Relaxed point defects in InSe (P-6m2)

Each is one defect in a periodic cell, named by the atoms that it adds and removes. Nearby atoms may have rearranged, and its site needn't be the most stable one. Unless it was free, the lattice is the bulk crystal's, which may come from another functional.

One interstitial Tl atom (In28Se28Tl, charge +3), relaxed in r2SCAN+rVV10:
57
Lattice="8.0379 6.961 0 -2.0095 10.4416 0 0 0 16.8363" pbc="T T T"
In 1.929 3.527 1.069
In 1.992 10.34 1.096
In 4.118 13.932 1.075
In 7.93 6.882 1.299
In 0.008 6.954 1.322
In 3.995 7.119 1.266
In 6.148 10.376 1.277
Se 4.03 4.631 2.246
Se 0.009 11.615 2.315
Se 4.007 11.583 2.306
Se 0.063 4.612 2.576
Se 6.024 8.108 2.627
Se 1.982 8.17 2.601
Se 5.987 15.019 2.574
Tl 2.011 12.806 4.153
Se -0.003 6.973 5.816
Se 4.008 6.99 5.799
Se 6.054 10.445 5.827
Se 8.025 6.965 5.851
Se 2.087 3.477 6.136
Se 1.999 10.52 6.113
Se 3.967 13.879 6.13
In 5.992 5.898 7.146
In 4.097 9.27 7.148
In -0.048 2.292 7.163
In 2.022 5.941 7.168
In -0.083 9.242 7.159
In 6.126 12.717 7.162
In 2.014 12.767 7.569
In -0.01 2.351 9.948
In 6.01 5.831 9.933
In -0.014 9.279 9.943
In 4.028 9.285 9.933
In 6.049 12.758 9.947
In 2.018 5.858 9.951
In 2.008 12.776 10.283
Se -0.004 0.019 11.159
Se -0.007 6.971 11.204
Se 4.03 6.978 11.206
Se 2.004 10.358 11.245
Se 6.011 10.447 11.195
Se 4.104 13.98 11.241
Se 1.932 3.552 11.25
Se -0.073 4.659 14.033
Se 4.032 4.66 14.042
Se 1.985 8.024 13.999
Se 4.037 11.533 14.021
Se -0.048 11.557 14.029
Se 6.093 15.09 14.042
Se 6.034 8.087 14.064
In 1.976 3.486 15.154
In 1.991 10.368 15.173
In 4.055 13.896 15.162
In 4.004 6.98 15.311
In 6.034 10.405 15.321
In 6.011 17.38 15.337
In 0.009 6.943 15.368

One interstitial Tl atom (In28Se28Tl, charge +1), relaxed in r2SCAN+rVV10:
57
Lattice="8.0379 6.961 0 -2.0095 10.4416 0 0 0 16.8363" pbc="T T T"
In 1.94 3.519 1.18
In 7.886 6.857 1.193
In 3.982 7.128 1.206
In 1.961 10.37 1.166
In 6.169 10.353 1.198
In 4.063 13.939 1.165
In -0.017 6.949 1.347
Se 4.008 4.735 2.34
Se 4.079 11.524 2.317
Se -0.115 11.551 2.35
Se 0.008 4.611 2.601
Se 6.017 8.101 2.572
Se 1.986 8.151 2.597
Se 5.981 15.048 2.591
Tl 2.017 12.76 4.107
Se 0.006 0.012 5.817
Se 0.007 6.969 5.823
Se 4.039 6.972 5.814
Se 6.044 10.44 5.821
Se 2.029 3.499 6.098
Se 2.014 10.431 6.093
Se 4.045 13.915 6.096
In -0.059 2.284 7.172
In 2.031 5.928 7.168
In 6.04 5.896 7.162
In -0.089 9.242 7.169
In 4.111 9.25 7.172
In 6.136 12.707 7.177
In 2.029 12.764 7.444
In -0.023 2.329 9.946
In 6.035 5.848 9.934
In 2.024 5.864 9.938
In -0.034 9.286 9.936
In 4.049 9.293 9.946
In 6.069 12.758 9.946
In 2.015 12.784 10.167
Se 0.001 0.017 11.21
Se 1.951 3.54 11.21
Se 0.011 6.98 11.205
Se 4.035 6.977 11.21
Se 2.004 10.385 11.208
Se 6.029 10.456 11.222
Se 4.092 13.971 11.211
Se -0.004 4.673 14.035
Se 1.959 8.066 14.039
Se 6.017 8.108 13.981
Se 6.077 15.039 14.027
Se 4.025 4.646 14.064
Se -0.033 11.591 14.059
Se 4.023 11.562 14.068
In 4.046 13.917 15.25
In 1.988 3.493 15.264
In 7.99 6.921 15.259
In 4.014 6.998 15.274
In 1.984 10.4 15.251
In 6.072 10.407 15.269
In -0.006 6.945 15.394

One interstitial Tl atom (In28Se28Tl, charge +2, atomic moments summing to 0.7 μB), relaxed in r2SCAN+rVV10:
57
Lattice="8.0379 6.961 0 -2.0095 10.4416 0 0 0 16.8363" pbc="T T T"
In 1.935 3.524 1.147
In 4.095 13.933 1.145
In 1.981 10.347 1.16
In 7.909 6.862 1.27
In 3.983 7.134 1.256
In 6.168 10.366 1.262
In -0.003 6.945 1.359
Se 4.021 4.687 2.308
Se 4.049 11.548 2.339
Se -0.05 11.578 2.353
Se 0.04 4.607 2.621
Se 6.022 8.102 2.618
Se 1.98 8.155 2.633
Se 5.986 15.027 2.612
Tl 2.018 12.79 4.126
Se 0.001 6.978 5.802
Se 4.023 6.983 5.783
Se 8.031 6.973 5.804
Se 6.043 10.448 5.795
Se 2.051 3.494 6.087
Se 2.005 10.479 6.076
Se 4.006 13.905 6.086
In -0.058 2.293 7.137
In 2.026 5.938 7.145
In 6.015 5.902 7.134
In -0.089 9.253 7.142
In 4.102 9.265 7.134
In 6.126 12.717 7.146
In 2.016 12.773 7.482
In -0.018 2.336 9.92
In 6.026 5.841 9.916
In 2.019 5.857 9.922
In -0.021 9.288 9.92
In 4.038 9.289 9.916
In 6.054 12.761 9.925
In 2.012 12.78 10.202
Se 0.001 0.02 11.171
Se 1.941 3.543 11.208
Se 0 6.975 11.178
Se 4.031 6.977 11.186
Se 2.007 10.373 11.21
Se 6.021 10.45 11.184
Se 4.094 13.976 11.21
Se 1.97 8.044 14.037
Se 4.026 4.65 14.069
Se -0.036 4.661 14.052
Se 6.029 8.093 14.054
Se 4.031 11.545 14.065
Se -0.036 11.566 14.064
Se 6.083 15.06 14.059
In 1.983 3.484 15.23
In 1.993 10.379 15.239
In 4.047 13.904 15.23
In 4.003 6.987 15.311
In 6.054 10.407 15.318
In 6.002 17.367 15.323
In 0.002 6.939 15.401
